Relaxed structures from a DFT study of interstitial H in a stack of monoclinic HfO2(010) between Mo(110) electrodes with 5.6 more O per nm²

They can include metastable forms and reference structures, such as a clean host or a free molecule. Learned potentials proposed many of the starting structures, and made any amorphous part.

A periodic cell (HHf56Mo75O124), relaxed in r2SCAN:
256
Lattice="10.59 0 0 -1.6816 10.0883 0 -0.1836 -0.7258 30.254" pbc="T T T"
Mo 4.989 2.49 0.049
Mo 7.867 5.643 0
Mo 8.134 8.347 0.048
Mo 7.567 0.5 0.098
Mo 7.641 3.089 0.087
Mo -0.202 3.821 0.124
Mo -0.061 6.453 0.077
Mo 0.221 9.097 0.1
Mo 0.782 0.038 2.149
Mo 3.757 3.437 2.135
Mo 4.001 6.121 2.124
Mo 4.233 8.787 2.118
Mo 6.998 9.495 2.144
Mo 3.492 0.721 2.169
Mo 6.187 1.387 2.152
Mo 8.969 2.091 2.24
Mo 1.033 2.714 2.171
Mo 6.456 4.108 2.242
Mo 9.14 4.774 2.243
Mo 1.302 5.445 2.218
Mo 6.671 6.788 2.209
Mo -1.169 7.42 2.219
Mo 1.537 8.099 2.208
Mo 7.425 0.409 4.383
Mo 10.123 1.07 4.395
Mo 2.26 1.748 4.382
Mo 4.958 2.419 4.37
Mo 7.673 3.099 4.388
Mo -0.191 3.767 4.43
Mo 2.522 4.457 4.384
Mo 5.201 5.106 4.403
Mo 7.936 5.78 4.431
Mo 0.056 6.445 4.436
Mo 2.782 7.14 4.403
Mo 5.489 7.797 4.386
Mo 8.205 8.475 4.425
Mo 0.314 9.135 4.413
Mo 3.037 9.81 4.366
Mo 6.216 1.384 6.516
Mo 1.074 2.767 6.543
Mo 0.785 0.036 6.649
Mo 3.51 0.748 6.586
Mo 8.93 2.065 6.61
Mo 3.739 3.439 6.644
Mo 6.416 4.092 6.565
Mo 9.178 4.776 6.627
Mo 6.687 6.778 6.619
Mo 1.538 8.137 6.625
Mo 4.26 8.817 6.612
Mo 6.97 9.446 6.623
Mo 1.284 5.461 6.663
Mo 3.981 6.132 6.659
Mo -1.186 7.429 6.683
Mo 3.078 9.839 8.645
Mo 10.216 1.295 8.679
Mo 5.04 2.366 8.72
Mo 7.591 2.946 8.698
Mo 7.873 5.632 8.741
Mo 0.274 9.193 8.733
Mo 7.422 0.393 8.839
Mo 2.259 1.727 8.79
Mo 2.422 4.313 8.821
Mo 5.288 5.107 8.841
Mo -0.196 3.907 8.864
Mo 0.088 6.545 8.949
Mo 2.712 7.229 8.887
Mo 5.468 7.774 8.856
Mo 8.016 8.434 8.907
O 9.334 0.09 9.984
O 3.559 5.457 10.06
O 9.428 5.422 10.212
O -0.903 8.137 10.209
O -0.244 2.53 10.537
O 2.393 2.909 10.531
O 4.074 7.918 10.521
O 2.144 0.255 10.614
O 6.528 5.26 10.603
O 1.382 7.103 10.642
O 6.813 7.854 10.578
O 5.002 2.779 10.688
O 7.761 2.935 10.688
O 7.024 0.361 10.928
Hf 3.647 1.478 11.525
Hf 8.807 1.412 11.553
Hf 8.048 6.415 11.553
Hf 2.929 6.44 11.757
Hf 0.305 8.675 11.904
Hf 0.969 3.428 11.977
Hf 6.332 3.617 11.998
Hf 5.479 8.741 11.991
O 2.079 9.706 12.48
O 2.62 4.671 12.619
O 7.97 4.788 12.742
O 7.203 9.773 12.689
O -1.172 7.354 12.869
O 2.254 2.181 13.035
O -0.408 2.238 13.052
O 4.894 2.285 13.113
O 6.768 7.298 13.12
O 4.135 7.385 13.084
O 7.553 2.284 13.158
O 1.497 7.348 13.165
O 0.073 4.742 13.319
O 5.316 4.813 13.351
O -0.641 9.748 13.394
O 6.301 -0.306 13.561
Hf 3.681 3.688 14.136
Hf 8.977 3.684 14.139
Hf 8.176 8.695 14.095
Hf 2.877 8.765 14.178
Hf 0.16 6.437 14.546
Hf 0.978 1.347 14.584
Hf 6.273 1.429 14.618
Hf 5.475 6.464 14.591
O 9.851 0.332 15.227
O 4.496 0.4 15.229
O 3.694 5.444 15.175
O 9.019 5.407 15.236
O 2.389 2.767 15.549
O 7.704 2.82 15.638
O -1.038 7.833 15.634
O 1.599 7.856 15.638
O 6.902 7.851 15.62
O -0.242 2.791 15.667
O 5.038 2.851 15.703
O 4.244 7.854 15.698
O 1.06 5.404 16.014
O 1.879 0.347 16.084
O 7.178 0.379 16.115
O 6.352 5.404 16.076
Hf 8.926 1.409 16.733
Hf 2.827 6.464 16.728
Hf 8.109 6.47 16.743
Hf 3.618 1.427 16.754
Hf 1.046 3.668 17.123
Hf 6.343 3.669 17.187
Hf 0.238 8.692 17.165
Hf 5.533 8.705 17.198
O 2.857 4.63 17.635
O 3.643 -0.321 17.828
O 8.959 -0.327 17.822
O 8.101 4.733 17.837
O -0.389 2.291 18.201
O 4.916 2.274 18.192
O -1.171 7.325 18.181
O 4.135 7.33 18.196
O 2.248 2.28 18.27
O 7.57 2.286 18.278
O 1.484 7.315 18.268
O 6.764 7.323 18.313
O 0.998 -0.329 18.663
O 6.303 -0.314 18.674
O 0.225 4.708 18.657
O 5.439 4.689 18.715
Hf 3.638 3.695 19.283
Hf 9.009 3.692 19.326
Hf 2.895 8.709 19.334
Hf 8.178 8.707 19.312
Hf 0.967 1.397 19.759
Hf 6.28 1.434 19.764
Hf 0.268 6.435 19.784
Hf 5.409 6.393 19.831
O 3.375 5.543 20.062
O 4.542 0.381 20.418
O 9.827 0.356 20.418
O 9.151 5.418 20.439
H 6.946 5.296 20.672
O 2.395 2.813 20.793
O 5.02 2.842 20.823
O 7.681 2.84 20.773
O 6.891 7.786 20.83
O -1.012 7.866 20.847
O 1.625 7.855 20.811
O -0.246 2.802 20.875
O 4.234 7.918 20.873
O 7.195 0.365 21.25
O 1.904 0.374 21.259
O 1.097 5.417 21.323
O 5.098 5.589 21.738
Hf 3.637 1.437 21.892
Hf 8.885 1.455 21.906
Hf 2.962 6.373 21.901
Hf 8.192 6.527 21.854
Hf 6.198 3.942 22.224
Hf 1.053 3.653 22.344
Hf 0.29 8.709 22.333
Hf 5.512 8.707 22.36
O 7.996 4.801 22.895
O 3.647 -0.284 23.043
O 8.926 -0.291 23.027
O 2.817 4.683 23.034
O 4.894 2.33 23.345
O -0.383 2.282 23.387
O 7.558 2.339 23.413
O -1.173 7.363 23.364
O 2.262 2.273 23.498
O 1.481 7.327 23.455
O 6.763 7.33 23.459
O 4.101 7.381 23.488
O 6.261 -0.278 23.82
O 0.103 4.736 23.794
O 1.032 -0.317 23.865
O 5.536 4.632 24.059
Hf 8.928 3.722 24.405
Hf 3.699 3.668 24.525
Hf 2.873 8.772 24.523
Hf 8.184 8.756 24.457
Hf 6.263 1.494 24.854
Hf 0.165 6.441 24.883
Hf 5.463 6.453 24.94
Hf 0.999 1.4 24.966
O 8.944 5.459 25.529
O 3.698 5.382 25.643
O 9.933 0.321 25.693
O 4.587 0.377 25.727
O 7.658 2.908 25.895
O 1.596 7.817 25.942
O 6.926 7.89 25.922
O -0.302 2.839 25.968
O 5.061 2.809 26.05
O 2.355 2.879 26.026
O -1.028 7.848 26.085
O 4.244 7.785 26.219
O 7.27 0.379 26.266
O 1.002 5.421 26.437
O 2.068 0.371 26.485
O 6.351 5.532 26.521
Hf 8.866 1.544 27.019
Hf 2.774 6.389 27.119
Hf 8.145 6.505 27.121
Hf 3.678 1.645 27.152
Hf 0.284 8.658 27.401
Hf 5.681 8.79 27.352
Hf 0.884 3.606 27.539
Hf 6.404 3.747 27.504
O 8.098 4.832 28.232
O 7.399 2.21 28.337
O 8.698 -0.065 28.396
O -0.449 2.247 28.478
O 2.165 2.346 28.538
O 4.723 3.064 28.529
O 2.133 4.946 28.533
O 6.808 7.419 28.506
O 1.933 7.811 28.488
O -0.9 7.214 28.673
O 4.204 6.075 28.843
O 1.117 -0.279 28.936
O 3.949 0.484 28.856
O 4.505 8.795 29.038
Mo 9.929 0.388 30.066
Mo 2.131 1.004 30.206
Mo 2.177 3.67 30.224
Mo 5.018 4.475 30.175
Mo 2.492 6.339 30.166
Mo 5.399 7.078 30.168
Mo 2.682 9.004 30.2

A periodic cell (HHf56Mo75O124), relaxed in r2SCAN:
256
Lattice="10.59 0 0 -1.6816 10.0883 0 -0.1836 -0.7258 30.254" pbc="T T T"
Mo 4.963 2.484 0.049
Mo 7.853 5.644 0.01
Mo 7.55 0.493 0.107
Mo 7.621 3.088 0.09
Mo -0.224 3.838 0.123
Mo -0.072 6.46 0.07
Mo 8.102 8.354 0.076
Mo 0.176 9.119 0.115
Mo 6.165 1.387 2.144
Mo 3.741 3.439 2.137
Mo 3.982 6.125 2.123
Mo 4.216 8.79 2.114
Mo 0.761 0.047 2.166
Mo 3.467 0.722 2.164
Mo 8.947 2.095 2.238
Mo 1.012 2.716 2.172
Mo 6.436 4.108 2.239
Mo 9.123 4.778 2.242
Mo 1.284 5.449 2.216
Mo 6.653 6.783 2.211
Mo -1.19 7.421 2.223
Mo 1.516 8.103 2.205
Mo 6.975 9.495 2.152
Mo 7.407 0.41 4.38
Mo 10.106 1.071 4.393
Mo 2.247 1.752 4.378
Mo 4.94 2.42 4.367
Mo 7.657 3.1 4.383
Mo -0.205 3.77 4.428
Mo 2.509 4.46 4.381
Mo 5.187 5.109 4.4
Mo 7.92 5.781 4.428
Mo 0.044 6.449 4.433
Mo 2.767 7.141 4.397
Mo 5.471 7.799 4.386
Mo 8.188 8.475 4.425
Mo 0.299 9.137 4.414
Mo 3.02 9.813 4.363
Mo 6.201 1.387 6.514
Mo 1.062 2.771 6.538
Mo 0.77 0.037 6.643
Mo 3.497 0.75 6.585
Mo 8.915 2.065 6.602
Mo 3.73 3.444 6.636
Mo 6.405 4.092 6.558
Mo 9.171 4.774 6.622
Mo 6.676 6.781 6.618
Mo 1.523 8.141 6.621
Mo 4.247 8.816 6.603
Mo 6.958 9.451 6.617
Mo 1.273 5.467 6.663
Mo 3.967 6.134 6.656
Mo -1.199 7.428 6.682
Mo 3.058 9.847 8.638
Mo 10.203 1.292 8.664
Mo 5.031 2.375 8.714
Mo 7.593 2.949 8.681
Mo 7.866 5.63 8.728
Mo 0.251 9.194 8.727
Mo 7.395 0.385 8.828
Mo 2.249 1.735 8.777
Mo 2.423 4.303 8.819
Mo 5.286 5.1 8.825
Mo 5.459 7.79 8.835
Mo -0.189 3.898 8.855
Mo 0.083 6.54 8.929
Mo 2.703 7.246 8.878
Mo 8.004 8.434 8.904
O 9.33 0.086 9.983
O 3.569 5.443 10.059
O 9.433 5.408 10.207
O -0.934 8.131 10.246
O -0.234 2.523 10.543
O 2.415 2.897 10.55
O 2.139 0.253 10.633
O 6.538 5.272 10.62
O 4.084 7.901 10.551
O 6.822 7.862 10.6
O 5.019 2.784 10.697
O 7.773 2.948 10.69
O 1.378 7.112 10.66
O 7.018 0.365 10.947
Hf 8.807 1.409 11.511
Hf 3.672 1.463 11.481
Hf 8.081 6.427 11.504
Hf 2.95 6.444 11.722
Hf 0.99 3.417 11.948
Hf 0.315 8.67 11.873
Hf 6.35 3.641 11.97
Hf 5.485 8.733 11.967
O 2.092 9.708 12.488
O 2.629 4.685 12.64
O 8.891 -0.3 12.691
O 7.988 4.804 12.756
O -1.149 7.346 12.883
O -0.394 2.225 13.054
O 2.271 2.188 13.059
O 4.906 2.285 13.127
O 6.787 7.306 13.142
O 4.139 7.378 13.101
O 7.562 2.289 13.157
O 1.522 7.351 13.169
O 0.086 4.732 13.296
O 5.305 4.82 13.346
O -0.64 9.754 13.397
O 6.318 -0.311 13.583
Hf 8.192 8.715 14.046
Hf 3.683 3.689 14.106
Hf 8.992 3.655 14.086
Hf 2.882 8.775 14.151
Hf 0.211 6.423 14.485
Hf 0.992 1.36 14.566
Hf 6.271 1.444 14.58
Hf 5.482 6.462 14.563
O 9.859 0.32 15.248
O 4.503 0.402 15.235
O 9.105 5.353 15.231
O 3.743 5.404 15.256
O 2.411 2.793 15.582
O 7.738 2.796 15.647
O -0.998 7.816 15.591
O -0.223 2.78 15.679
O 5.056 2.846 15.721
O 4.258 7.847 15.705
O 1.622 7.86 15.651
O 6.924 7.859 15.653
O 1.109 5.391 15.994
O 6.447 5.383 15.991
O 1.893 0.36 16.084
O 7.155 0.383 16.14
Hf 8.206 6.471 16.57
Hf 3.632 1.441 16.734
Hf 8.951 1.396 16.721
Hf 2.825 6.463 16.721
Hf 1.054 3.675 17.131
Hf 0.246 8.699 17.138
Hf 5.5 8.75 17.137
Hf 6.349 3.688 17.163
O 8.931 -0.42 17.83
O 3.65 -0.315 17.822
O 2.781 4.726 17.829
O 8.035 4.829 17.888
O -1.19 7.351 18.135
O -0.381 2.273 18.195
O 4.922 2.29 18.217
O 4.115 7.347 18.222
O 2.267 2.296 18.269
O 7.578 2.318 18.277
O 1.456 7.321 18.286
O 6.834 7.096 18.359
H 7.208 6.161 18.477
O 0.128 4.731 18.616
O 1.023 -0.323 18.674
O 6.303 -0.329 18.686
O 5.41 4.754 18.651
Hf 3.692 3.675 19.316
Hf 8.996 3.684 19.318
Hf 2.852 8.735 19.323
Hf 8.218 8.736 19.354
Hf 0.157 6.454 19.748
Hf 0.999 1.425 19.752
Hf 6.289 1.425 19.759
Hf 5.33 6.457 19.849
O 4.54 0.378 20.418
O 9.848 0.378 20.411
O 3.663 5.409 20.446
O 8.98 5.44 20.389
O 2.417 2.804 20.791
O 7.712 2.821 20.78
O 1.559 7.866 20.79
O 6.837 7.881 20.775
O -0.234 2.824 20.851
O 5.063 2.817 20.868
O -1.072 7.853 20.86
O 4.178 7.86 20.927
O 1.042 5.411 21.239
O 6.332 5.422 21.25
O 1.891 0.38 21.261
O 7.191 0.384 21.257
Hf 3.635 1.419 21.922
Hf 8.932 1.441 21.916
Hf 8.069 6.486 21.909
Hf 2.751 6.491 21.964
Hf 1.053 3.661 22.349
Hf 6.342 3.679 22.343
Hf 0.213 8.73 22.355
Hf 5.494 8.743 22.374
O 3.631 -0.308 23.042
O 8.929 -0.294 23.021
O 2.778 4.735 23.012
O 8.085 4.742 22.966
O -0.361 2.283 23.371
O 4.916 2.289 23.375
O 7.57 2.296 23.42
O 1.412 7.334 23.433
O 6.71 7.34 23.433
O -1.228 7.361 23.373
O 4.053 7.353 23.443
O 2.278 2.286 23.475
O 6.253 -0.291 23.831
O 0.148 4.738 23.805
O 5.434 4.733 23.825
O 1.022 -0.303 23.861
Hf 3.691 3.683 24.497
Hf 8.997 3.704 24.468
Hf 8.182 8.758 24.49
Hf 2.868 8.772 24.56
Hf 6.266 1.457 24.931
Hf 0.155 6.442 24.927
Hf 1.032 1.403 25.011
Hf 5.449 6.455 24.951
O 3.725 5.371 25.633
O 8.999 5.436 25.569
O 9.949 0.328 25.69
O 4.606 0.371 25.738
O 7.674 2.881 25.887
O 1.59 7.807 25.918
O 6.923 7.874 25.909
O -0.273 2.821 25.986
O 5.07 2.835 26.012
O 2.374 2.883 25.988
O -1.027 7.865 26.078
O 4.246 7.787 26.18
O 7.294 0.339 26.259
O 1.024 5.411 26.435
O 6.395 5.478 26.416
O 2.082 0.369 26.475
Hf 8.87 1.524 27.044
Hf 2.78 6.369 27.137
Hf 8.157 6.515 27.139
Hf 3.672 1.68 27.167
Hf 5.679 8.765 27.388
Hf 6.41 3.752 27.532
Hf 0.298 8.656 27.452
Hf 0.853 3.627 27.608
O 8.08 4.836 28.223
O 7.374 2.184 28.314
O 8.701 -0.089 28.382
O 1.976 7.808 28.435
O -0.475 2.237 28.494
O 2.154 2.35 28.512
O 4.709 3.066 28.503
O 2.135 4.948 28.54
O 6.799 7.388 28.482
O -0.884 7.209 28.623
O 3.939 0.479 28.829
O 4.209 6.072 28.823
O 1.084 -0.265 28.927
O 4.486 8.799 29.031
Mo 9.912 0.383 30.078
Mo 2.102 1.014 30.215
Mo 2.178 3.666 30.242
Mo 5.008 4.461 30.17
Mo 2.477 6.348 30.175
Mo 5.381 7.071 30.181
Mo 2.651 8.998 30.187

A periodic cell (HHf56Mo75O124), relaxed in HSE06:
256
Lattice="10.59 0 0 -1.6816 10.0883 0 -0.1836 -0.7258 30.254" pbc="T T T"
Mo 7.867 5.652 0.032
Mo 7.597 0.503 0.116
Mo 4.983 2.498 0.082
Mo 7.642 3.086 0.109
Mo -0.058 6.478 0.104
Mo 8.119 8.323 0.072
Mo 0.208 9.119 0.138
Mo -0.168 3.828 0.154
Mo 3.762 3.44 2.143
Mo 4.01 6.119 2.133
Mo 4.229 8.791 2.126
Mo 7.004 9.496 2.147
Mo 0.788 0.04 2.157
Mo 3.494 0.723 2.182
Mo 6.186 1.389 2.159
Mo 8.974 2.089 2.25
Mo 1.03 2.715 2.192
Mo 9.147 4.774 2.245
Mo 1.309 5.452 2.235
Mo 6.669 6.785 2.231
Mo -1.162 7.414 2.225
Mo 1.539 8.097 2.22
Mo 6.468 4.102 2.257
Mo 7.425 0.41 4.391
Mo 10.116 1.073 4.396
Mo 2.262 1.752 4.389
Mo 4.963 2.42 4.371
Mo 7.676 3.107 4.381
Mo -0.187 3.763 4.43
Mo 2.526 4.465 4.385
Mo 5.201 5.102 4.404
Mo 7.943 5.779 4.429
Mo 0.057 6.444 4.433
Mo 2.789 7.15 4.405
Mo 5.495 7.796 4.384
Mo 8.213 8.479 4.429
Mo 0.314 9.133 4.415
Mo 3.04 9.81 4.36
Mo 6.221 1.387 6.5
Mo 1.081 2.765 6.533
Mo 3.522 0.751 6.582
Mo 8.934 2.072 6.603
Mo 3.748 3.438 6.639
Mo 6.423 4.094 6.557
Mo 9.186 4.781 6.62
Mo 1.297 5.457 6.641
Mo 3.989 6.129 6.65
Mo 6.689 6.779 6.599
Mo 1.543 8.142 6.616
Mo 4.259 8.827 6.613
Mo 6.972 9.446 6.617
Mo 0.789 0.04 6.651
Mo -1.18 7.431 6.666
Mo 3.094 9.84 8.622
Mo 10.196 1.31 8.657
Mo 5.053 2.369 8.701
Mo 7.589 2.941 8.684
Mo 7.881 5.637 8.713
Mo 0.282 9.203 8.698
Mo 7.444 0.417 8.812
Mo 2.268 1.74 8.767
Mo -0.193 3.912 8.83
Mo 2.44 4.313 8.79
Mo 5.294 5.117 8.82
Mo 5.485 7.758 8.837
Mo 0.094 6.565 8.924
Mo 2.71 7.228 8.863
Mo 8.009 8.434 8.88
O 9.325 0.083 9.94
O 3.563 5.472 10.023
O -0.882 8.143 10.145
O 9.434 5.436 10.157
O -0.247 2.536 10.504
O 2.388 2.92 10.508
O 4.07 7.935 10.468
O 6.807 7.86 10.541
O 2.154 0.263 10.578
O 6.542 5.267 10.558
O 1.386 7.102 10.608
O 5 2.782 10.662
O 7.754 2.948 10.665
O 7.036 0.368 10.89
Hf 8.801 1.423 11.513
Hf 3.636 1.494 11.497
Hf 8.042 6.418 11.524
Hf 2.929 6.447 11.725
Hf 0.966 3.44 11.948
Hf 0.308 8.689 11.871
Hf 6.33 3.63 11.97
Hf 5.481 8.756 11.957
O 2.066 9.725 12.463
O 2.614 4.691 12.607
O 8.875 -0.302 12.661
O 7.964 4.798 12.72
O -1.174 7.374 12.826
O 2.252 2.207 13.023
O -0.407 2.253 13.025
O 4.89 2.308 13.093
O 7.55 2.302 13.129
O 6.764 7.308 13.072
O 1.496 7.366 13.138
O 4.131 7.397 13.052
O 0.069 4.753 13.289
O 5.299 4.83 13.318
O -0.642 9.763 13.362
O 6.287 -0.293 13.528
Hf 3.686 3.704 14.125
Hf 8.986 3.689 14.117
Hf 8.18 8.708 14.057
Hf 2.875 8.779 14.156
Hf 0.175 6.434 14.531
Hf 0.986 1.355 14.571
Hf 6.272 1.446 14.588
Hf 5.479 6.476 14.566
O 9.869 0.336 15.206
O 4.51 0.403 15.227
O 3.73 5.428 15.216
O 9.05 5.409 15.217
O 2.413 2.78 15.559
O 7.725 2.825 15.615
O -1.034 7.83 15.609
O 1.6 7.851 15.627
O 6.899 7.857 15.556
O -0.219 2.793 15.655
O 5.052 2.844 15.7
O 4.239 7.856 15.671
O 1.101 5.389 15.985
O 6.391 5.396 16.018
O 1.895 0.357 16.071
O 7.191 0.412 16.078
Hf 8.946 1.406 16.722
Hf 2.817 6.473 16.728
Hf 8.104 6.472 16.699
Hf 3.626 1.435 16.755
Hf 1.065 3.67 17.137
Hf 6.375 3.683 17.172
Hf 0.222 8.697 17.157
Hf 5.498 8.761 17.15
O 3.632 -0.32 17.826
O 8.939 -0.305 17.818
O 2.811 4.714 17.793
O 8.106 4.745 17.833
O -0.359 2.29 18.186
O 4.928 2.305 18.211
O -1.2 7.309 18.159
O 4.089 7.352 18.198
O 6.692 7.404 18.161
O 2.271 2.292 18.263
O 7.582 2.293 18.276
O 1.451 7.322 18.278
O 0.162 4.731 18.606
O 0.978 -0.361 18.657
O 6.282 -0.31 18.674
O 5.485 4.734 18.672
Hf 3.721 3.715 19.331
Hf 9.035 3.676 19.316
Hf 8.131 8.65 19.327
Hf 2.874 8.712 19.327
Hf 0.988 1.368 19.741
Hf 5.556 6.489 19.749
Hf 6.29 1.429 19.762
Hf 0.179 6.425 19.77
H 7.598 6.401 19.831
O 9.839 0.345 20.413
O 4.546 0.367 20.426
O 3.744 5.436 20.397
O 9.235 5.241 20.593
O 2.44 2.784 20.795
O 7.72 2.827 20.788
O -1.075 7.814 20.833
O 1.572 7.843 20.804
O -0.194 2.751 20.863
O 5.068 2.806 20.881
O 4.208 7.853 20.901
O 6.775 8.074 20.877
O 1.171 5.383 21.211
O 1.904 0.353 21.261
O 7.156 0.427 21.305
O 6.224 5.463 21.388
Hf 8.025 6.44 21.763
Hf 3.635 1.405 21.907
Hf 8.933 1.415 21.898
Hf 2.831 6.462 21.905
Hf 1.069 3.657 22.324
Hf 0.209 8.695 22.343
Hf 6.338 3.681 22.358
Hf 5.478 8.74 22.367
O 2.81 4.721 23.017
O 8.053 4.744 22.989
O 3.607 -0.31 23.065
O 8.895 -0.264 23.075
O -0.371 2.283 23.395
O 4.902 2.285 23.401
O 1.421 7.331 23.449
O -1.231 7.36 23.368
O 2.263 2.291 23.498
O 7.56 2.302 23.459
O 4.054 7.353 23.468
O 6.7 7.36 23.476
O 0.142 4.729 23.804
O 1.002 -0.317 23.867
O 6.22 -0.292 23.879
O 5.434 4.697 23.905
Hf 8.975 3.704 24.445
Hf 3.681 3.68 24.501
Hf 8.158 8.736 24.459
Hf 2.848 8.771 24.545
Hf 6.254 1.449 24.934
Hf 0.138 6.432 24.896
Hf 5.444 6.452 24.94
Hf 0.997 1.386 24.989
O 8.993 5.425 25.59
O 9.941 0.309 25.719
O 3.711 5.36 25.665
O 4.591 0.36 25.786
O 7.672 2.872 25.927
O 6.922 7.87 25.95
O -0.282 2.806 26.018
O 2.361 2.86 26.034
O 1.586 7.794 25.953
O 5.059 2.814 26.059
O -1.034 7.833 26.13
O 4.246 7.762 26.231
O 7.278 0.352 26.319
O 2.077 0.353 26.508
O 1.011 5.411 26.461
O 6.388 5.484 26.458
Hf 8.876 1.514 27.06
Hf 2.77 6.365 27.136
Hf 8.131 6.492 27.13
Hf 3.668 1.661 27.178
Hf 0.291 8.644 27.438
Hf 5.675 8.76 27.395
Hf 6.408 3.738 27.532
Hf 0.876 3.608 27.582
O 8.056 4.846 28.273
O 8.685 -0.088 28.436
O 7.415 2.219 28.369
O -0.443 2.203 28.535
O 6.799 7.395 28.529
O 1.974 7.796 28.498
O 2.164 2.351 28.563
O 4.73 3.053 28.556
O 2.156 4.934 28.557
O -0.89 7.219 28.741
O 3.921 0.497 28.917
O 4.216 6.056 28.895
O 1.138 -0.28 28.97
O 4.514 8.785 29.09
Mo 9.933 0.402 30.08
Mo 2.155 1.01 30.218
Mo 2.158 3.668 30.238
Mo 5.017 4.489 30.204
Mo 2.483 6.351 30.172
Mo 5.41 7.073 30.198
Mo 2.678 9.001 30.221
